Relaxed surfaces of Sr4AuMg3 (P4/mmm)

Miller indices refer to the conventional cell with roughly a = 4.0 Å, c = 16.4 Å. A slab's termination, or an adsorbate's site, needn't be the most stable one. Unless it was free, the lattice is the bulk crystal's, which may come from another functional.

A (104) slab (3 Au, 9 Mg and 12 Sr atoms), relaxed in RPBE with the first 8 atoms held:
24
Lattice="4.0902 0 0 0 23.7365 0 0 0 21.7311" pbc="T T F"
Sr 0 22.262 10.663
Mg 2.045 1.607 10.772
Sr 0 4.609 10.806
Mg 2.045 7.639 10.866
Sr 0 10.669 10.926
Au 2.045 19.508 10.866
Mg 2.045 13.671 10.959
Sr 0 16.753 11.068
Sr 0 1.063 7.69
Sr 0 7.352 7.829
Mg 2.045 4.145 7.91
Mg 2.045 10.376 8.022
Sr 0 13.502 7.971
Mg 2.045 16.511 8.089
Sr 0 19.61 8.119
Au 2.045 22.28 8.204
Au 2.045 16.735 13.527
Sr 0 19.405 13.612
Mg 2.045 22.504 13.642
Mg 2.045 4.903 13.709
Sr 0 1.777 13.76
Mg 2.045 11.134 13.821
Sr 0 7.926 13.903
Sr 0 14.216 14.041

A (104) slab (3 Au, 9 Mg and 12 Sr atoms), relaxed in RPBE with the first 15 atoms held:
24
Lattice="4.0902 0 0 0 23.7365 0 0 0 21.7311" pbc="T T F"
Sr 0 1.063 6.44
Sr 0 7.352 6.579
Mg 2.045 4.145 6.66
Sr 0 13.502 6.721
Mg 2.045 10.376 6.772
Mg 2.045 16.511 6.839
Sr 0 19.61 6.869
Au 2.045 22.28 6.954
Sr 0 22.262 9.413
Mg 2.045 1.607 9.522
Sr 0 4.609 9.556
Mg 2.045 7.639 9.616
Au 2.045 19.508 9.616
Sr 0 10.669 9.676
Mg 2.045 13.671 9.709
Sr 0 16.746 9.623
Au 2.045 16.701 12.092
Sr 0 19.331 12.298
Mg 2.045 22.454 12.402
Sr 0 1.75 12.506
Mg 2.045 4.893 12.462
Sr 0 7.93 12.65
Mg 2.045 11.156 12.566
Sr 0 14.254 12.732

A (104) slab with N added as an adsorbate (6 Au, 18 Mg, 1 N and 24 Sr atoms), relaxed in RPBE with the first 30 atoms held:
49
Lattice="8.1805 0 0 0 23.7365 0 0 0 21.7311" pbc="T T F"
Sr 0 1.063 6.44
Sr 4.09 1.063 6.44
Sr 0 7.352 6.579
Sr 4.09 7.352 6.579
Mg 2.045 4.145 6.66
Mg 6.135 4.145 6.66
Sr 0 13.502 6.721
Sr 4.09 13.502 6.721
Mg 2.045 10.376 6.772
Mg 6.135 10.376 6.772
Mg 2.045 16.511 6.839
Mg 6.135 16.511 6.839
Sr 0 19.61 6.869
Sr 4.09 19.61 6.869
Au 2.045 22.28 6.954
Au 6.135 22.28 6.954
Sr 0 22.262 9.413
Sr 4.09 22.262 9.413
Mg 2.045 1.607 9.522
Mg 6.135 1.607 9.522
Sr 0 4.609 9.556
Sr 4.09 4.609 9.556
Mg 2.045 7.639 9.616
Mg 6.135 7.639 9.616
Au 2.045 19.508 9.616
Au 6.135 19.508 9.616
Sr 0 10.669 9.676
Sr 4.09 10.669 9.676
Mg 2.045 13.671 9.709
Mg 6.135 13.671 9.709
Sr 0 16.744 9.642
Sr 4.09 16.763 9.644
Au 2.093 16.686 12.124
Au 6.087 16.686 12.124
N 0 4.78 12.296
Mg 2.068 4.817 12.314
Mg 6.113 4.817 12.314
Sr 0 19.289 12.31
Sr 4.09 19.449 12.295
Mg 1.734 22.568 12.446
Mg 6.446 22.568 12.446
Sr 4.09 1.609 12.478
Sr 0 2.265 12.589
Sr 0 7.326 12.588
Sr 4.09 7.943 12.63
Mg 1.83 11.027 12.634
Mg 6.351 11.027 12.634
Sr 4.09 14.111 12.71
Sr 0 14.272 12.749

A (104) slab with N added as an adsorbate (6 Au, 18 Mg, 1 N and 24 Sr atoms), relaxed in RPBE with the first 30 atoms held:
49
Lattice="8.1805 0 0 0 23.7365 0 0 0 21.7311" pbc="T T F"
Sr 0 1.063 6.44
Sr 4.09 1.063 6.44
Sr 0 7.352 6.579
Sr 4.09 7.352 6.579
Mg 2.045 4.145 6.66
Mg 6.135 4.145 6.66
Sr 0 13.502 6.721
Sr 4.09 13.502 6.721
Mg 2.045 10.376 6.772
Mg 6.135 10.376 6.772
Mg 2.045 16.511 6.839
Mg 6.135 16.511 6.839
Sr 0 19.61 6.869
Sr 4.09 19.61 6.869
Au 2.045 22.28 6.954
Au 6.135 22.28 6.954
Sr 0 22.262 9.413
Sr 4.09 22.262 9.413
Mg 2.045 1.607 9.522
Mg 6.135 1.607 9.522
Sr 0 4.609 9.556
Sr 4.09 4.609 9.556
Mg 2.045 7.639 9.616
Mg 6.135 7.639 9.616
Au 2.045 19.508 9.616
Au 6.135 19.508 9.616
Sr 0 10.669 9.676
Sr 4.09 10.669 9.676
Mg 2.045 13.671 9.709
Mg 6.135 13.671 9.709
Sr 0 16.701 9.637
Sr 4.09 16.733 9.646
Au 1.968 16.549 12.109
Au 6.213 16.549 12.109
Sr 4.09 19.212 12.318
Sr 0 19.355 12.277
N 0 10.961 12.419
Mg 2.063 11.035 12.447
Mg 6.118 11.035 12.447
Mg 2.251 22.444 12.446
Mg 5.929 22.444 12.446
Sr 0 1.631 12.508
Mg 1.728 4.983 12.517
Mg 6.452 4.983 12.517
Sr 4.09 1.941 12.554
Sr 4.09 7.763 12.619
Sr 0 13.591 12.632
Sr 0 8.447 12.732
Sr 4.09 14.185 12.714

A (104) slab with N added as an adsorbate (6 Au, 18 Mg, 1 N and 24 Sr atoms), relaxed in RPBE with the first 30 atoms held:
49
Lattice="8.1805 0 0 0 23.7365 0 0 0 21.7311" pbc="T T F"
Sr 0 1.063 6.44
Sr 4.09 1.063 6.44
Sr 0 7.352 6.579
Sr 4.09 7.352 6.579
Mg 2.045 4.145 6.66
Mg 6.135 4.145 6.66
Sr 0 13.502 6.721
Sr 4.09 13.502 6.721
Mg 2.045 10.376 6.772
Mg 6.135 10.376 6.772
Mg 2.045 16.511 6.839
Mg 6.135 16.511 6.839
Sr 0 19.61 6.869
Sr 4.09 19.61 6.869
Au 2.045 22.28 6.954
Au 6.135 22.28 6.954
Sr 0 22.262 9.413
Sr 4.09 22.262 9.413
Mg 2.045 1.607 9.522
Mg 6.135 1.607 9.522
Sr 0 4.609 9.556
Sr 4.09 4.609 9.556
Mg 2.045 7.639 9.616
Mg 6.135 7.639 9.616
Au 2.045 19.508 9.616
Au 6.135 19.508 9.616
Sr 0 10.669 9.676
Sr 4.09 10.669 9.676
Mg 2.045 13.671 9.709
Mg 6.135 13.671 9.709
Sr 0 16.77 9.637
Sr 4.09 16.77 9.637
N 6.136 3.114 11.113
Au 2.045 16.753 12.12
Au 6.136 16.758 12.121
Mg 6.137 4.909 12.218
Sr 4.247 1.979 12.335
Sr 8.024 1.977 12.335
Sr 0.004 19.388 12.312
Sr 4.086 19.387 12.313
Mg 2.048 22.607 12.341
Mg 6.133 22.523 12.395
Mg 2.044 5.015 12.453
Mg 2.045 11.208 12.568
Mg 6.135 11.217 12.576
Sr 4.101 7.966 12.657
Sr 8.17 7.968 12.657
Sr 4.092 14.303 12.757
Sr 8.179 14.303 12.757

A (104) slab (6 Au, 18 Mg and 24 Sr atoms), relaxed in RPBE with the first 30 atoms held:
48
Lattice="8.1805 0 0 0 23.7365 0 0 0 21.7311" pbc="T T F"
Sr 0 1.063 6.44
Sr 4.09 1.063 6.44
Sr 0 7.352 6.579
Sr 4.09 7.352 6.579
Mg 2.045 4.145 6.66
Mg 6.135 4.145 6.66
Sr 0 13.502 6.721
Sr 4.09 13.502 6.721
Mg 2.045 10.376 6.772
Mg 6.135 10.376 6.772
Mg 2.045 16.511 6.839
Mg 6.135 16.511 6.839
Sr 0 19.61 6.869
Sr 4.09 19.61 6.869
Au 2.045 22.28 6.954
Au 6.135 22.28 6.954
Sr 0 22.262 9.413
Sr 4.09 22.262 9.413
Mg 2.045 1.607 9.522
Mg 6.135 1.607 9.522
Sr 0 4.609 9.556
Sr 4.09 4.609 9.556
Mg 2.045 7.639 9.616
Mg 6.135 7.639 9.616
Au 2.045 19.508 9.616
Au 6.135 19.508 9.616
Sr 0 10.669 9.676
Sr 4.09 10.669 9.676
Mg 2.045 13.671 9.709
Mg 6.135 13.671 9.709
Sr 0 16.754 9.625
Sr 4.09 16.756 9.625
Au 2.05 16.699 12.098
Au 6.131 16.699 12.098
Sr 0 19.326 12.31
Sr 4.09 19.338 12.31
Mg 2.027 22.447 12.408
Mg 6.153 22.447 12.408
Sr 4.09 1.738 12.521
Sr 0 1.762 12.525
Mg 2.066 4.894 12.47
Mg 6.114 4.894 12.47
Mg 2.03 11.165 12.575
Mg 6.15 11.165 12.575
Sr 0 7.922 12.658
Sr 4.09 7.944 12.662
Sr 4.09 14.251 12.747
Sr 0 14.264 12.751

A (110) slab (3 Au, 9 Mg and 12 Sr atoms), relaxed in RPBE:
24
Lattice="5.7845 0 0 0 17.1971 0 0 0 21.1845" pbc="T T F"
Sr 0 6.401 7.58
Sr 0 10.796 7.58
Sr 0 1.92 7.81
Mg 2.892 8.599 7.83
Sr 0 15.277 7.81
Au 2.892 0 7.927
Mg 2.892 4.213 7.961
Mg 2.892 12.984 7.961
Au 0 0 10.592
Sr 2.892 1.844 10.592
Mg 0 4.282 10.592
Sr 2.892 6.452 10.592
Mg 0 8.599 10.592
Sr 2.892 10.745 10.592
Mg 0 12.916 10.592
Sr 2.892 15.353 10.592
Mg 2.892 4.213 13.223
Mg 2.892 12.984 13.223
Au 2.892 0 13.258
Sr 0 1.92 13.374
Mg 2.892 8.599 13.355
Sr 0 15.277 13.374
Sr 0 6.401 13.604
Sr 0 10.796 13.604

A (110) slab with N added as an adsorbate (3 Au, 9 Mg, 1 N and 12 Sr atoms), relaxed in RPBE with the first 16 atoms held:
25
Lattice="5.7845 0 0 0 17.1971 0 0 0 21.1845" pbc="T T F"
Sr 0 6.401 6.33
Sr 0 10.796 6.33
Sr 0 1.92 6.56
Mg 2.892 8.599 6.58
Sr 0 15.277 6.56
Au 2.892 0 6.677
Mg 2.892 4.213 6.711
Mg 2.892 12.984 6.711
Au 0 0 9.342
Sr 2.892 1.844 9.342
Mg 0 4.282 9.342
Sr 2.892 6.452 9.342
Mg 0 8.599 9.342
Sr 2.892 10.745 9.342
Mg 0 12.916 9.342
Sr 2.892 15.353 9.342
N 3.121 10.8 11.884
Au 2.879 0.024 12.013
Mg 2.872 4.184 11.987
Mg 2.799 12.801 11.955
Sr 5.775 1.944 12.136
Mg 2.775 8.81 12.067
Sr 5.768 15.304 12.11
Sr 5.572 10.8 12.241
Sr 5.758 6.361 12.342

A (110) slab with N added as an adsorbate (3 Au, 9 Mg, 1 N and 12 Sr atoms), relaxed in RPBE with the first 16 atoms held:
25
Lattice="5.7845 0 0 0 17.1971 0 0 0 21.1845" pbc="T T F"
Sr 0 6.401 6.33
Sr 0 10.796 6.33
Sr 0 1.92 6.56
Mg 2.892 8.599 6.58
Sr 0 15.277 6.56
Au 2.892 0 6.677
Mg 2.892 4.213 6.711
Mg 2.892 12.984 6.711
Au 0 0 9.342
Sr 2.892 1.844 9.342
Mg 0 4.282 9.342
Sr 2.892 6.452 9.342
Mg 0 8.599 9.342
Sr 2.892 10.745 9.342
Mg 0 12.916 9.342
Sr 2.892 15.353 9.342
N 2.892 6.393 11.896
Mg 2.892 4.372 11.963
Mg 2.892 13.011 11.985
Au 2.892 17.186 12.011
Sr 0 1.889 12.111
Mg 2.892 8.407 12.074
Sr 0 15.251 12.135
Sr 0 6.396 12.185
Sr 0 10.837 12.339

A (110) slab with N added as an adsorbate (3 Au, 9 Mg, 1 N and 12 Sr atoms), relaxed in RPBE with the first 16 atoms held:
25
Lattice="5.7845 0 0 0 17.1971 0 0 0 21.1845" pbc="T T F"
Sr 0 6.401 6.33
Sr 0 10.796 6.33
Sr 0 1.92 6.56
Mg 2.892 8.599 6.58
Sr 0 15.277 6.56
Au 2.892 0 6.677
Mg 2.892 4.213 6.711
Mg 2.892 12.984 6.711
Au 0 0 9.342
Sr 2.892 1.844 9.342
Mg 0 4.282 9.342
Sr 2.892 6.452 9.342
Mg 0 8.599 9.342
Sr 2.892 10.745 9.342
Mg 0 12.916 9.342
Sr 2.892 15.353 9.342
N 1.273 8.599 11.03
Mg 3.089 4.245 11.946
Mg 3.089 12.952 11.946
Au 2.975 0 12.011
Mg 3.065 8.599 12.008
Sr 0.099 1.923 12.121
Sr 0.099 15.274 12.121
Sr 0.255 6.624 12.157
Sr 0.255 10.573 12.157

A (001) slab (1 Au, 3 Mg and 4 Sr atoms), relaxed in RPBE with the first 4 atoms held:
8
Lattice="4.0902 0 0 0 4.0902 0 0 0 30.2892" pbc="T T F"
Mg 2.045 2.045 12.134
Sr 0 0 14.371
Mg 2.045 2.045 16.569
Sr 0 0 18.877
Mg 2.045 2.045 7.609
Sr 0 0 9.878
Au 2.045 2.045 20.78
Sr 0 0 22.546

A (001) slab with N added as an adsorbate (2 Au, 6 Mg, 1 N and 8 Sr atoms), relaxed in RPBE with the first 12 atoms held:
17
Lattice="4.0902 4.0902 0 -4.0902 4.0902 0 0 0 30.2892" pbc="T T F"
Sr 0 0 6.493
Sr 0 4.09 6.493
Au -2.045 2.045 8.259
Au 2.045 2.045 8.259
Sr 0 0 10.163
Sr 0 4.09 10.163
Mg -2.045 2.045 12.471
Mg 2.045 2.045 12.471
Sr 0 0 14.668
Sr 0 4.09 14.668
Mg -2.045 2.045 16.905
Mg 2.045 2.045 16.905
Sr -3.967 4.187 19.028
Sr -0.121 4.171 19.022
N -2.046 5.911 19.027
Mg 2.078 2.312 21.012
Mg 1.995 5.837 21.401

A (001) slab with N added as an adsorbate (2 Au, 6 Mg, 1 N and 8 Sr atoms), relaxed in RPBE with the first 12 atoms held:
17
Lattice="4.0902 4.0902 0 -4.0902 4.0902 0 0 0 30.2892" pbc="T T F"
Sr 0 0 6.493
Sr 0 4.09 6.493
Au -2.045 2.045 8.259
Au 2.045 2.045 8.259
Sr 0 0 10.163
Sr 0 4.09 10.163
Mg -2.045 2.045 12.471
Mg 2.045 2.045 12.471
Sr 0 0 14.668
Sr 0 4.09 14.668
Mg -2.045 2.045 16.905
Mg 2.045 2.045 16.905
Sr 0.122 0.122 19.043
N 1.944 1.944 19.031
Sr -0.03 4.06 19.013
Mg 2.246 2.246 21.028
Mg 1.804 5.894 21.42

A (001) slab with N added as an adsorbate (2 Au, 6 Mg, 1 N and 8 Sr atoms), relaxed in RPBE with the first 12 atoms held:
17
Lattice="4.0902 4.0902 0 -4.0902 4.0902 0 0 0 30.2892" pbc="T T F"
Sr 0 0 6.493
Sr 0 4.09 6.493
Au -2.045 2.045 8.259
Au 2.045 2.045 8.259
Sr 0 0 10.163
Sr 0 4.09 10.163
Mg -2.045 2.045 12.471
Mg 2.045 2.045 12.471
Sr 0 0 14.668
Sr 0 4.09 14.668
Mg -2.045 2.045 16.905
Mg 2.045 2.045 16.905
Sr 4.009 4.039 19.322
Sr 0.081 4.141 19.322
N 2.045 4.09 20.737
Mg -1.687 1.781 21.553
Mg 1.687 2.309 21.553

A (001) slab (2 Au, 6 Mg and 8 Sr atoms), relaxed in RPBE with the first 12 atoms held:
16
Lattice="4.0902 4.0902 0 -4.0902 4.0902 0 0 0 30.2892" pbc="T T F"
Sr 0 0 6.493
Sr 0 4.09 6.493
Au -2.045 2.045 8.259
Au 2.045 2.045 8.259
Sr 0 0 10.163
Sr 0 4.09 10.163
Mg -2.045 2.045 12.471
Mg 2.045 2.045 12.471
Sr 0 0 14.668
Sr 0 4.09 14.668
Mg -2.045 2.045 16.905
Mg 2.045 2.045 16.905
Sr -4.071 4.108 19.171
Sr -0.019 4.073 19.17
Mg 2.163 2.177 21.455
Mg 1.927 6.002 21.455
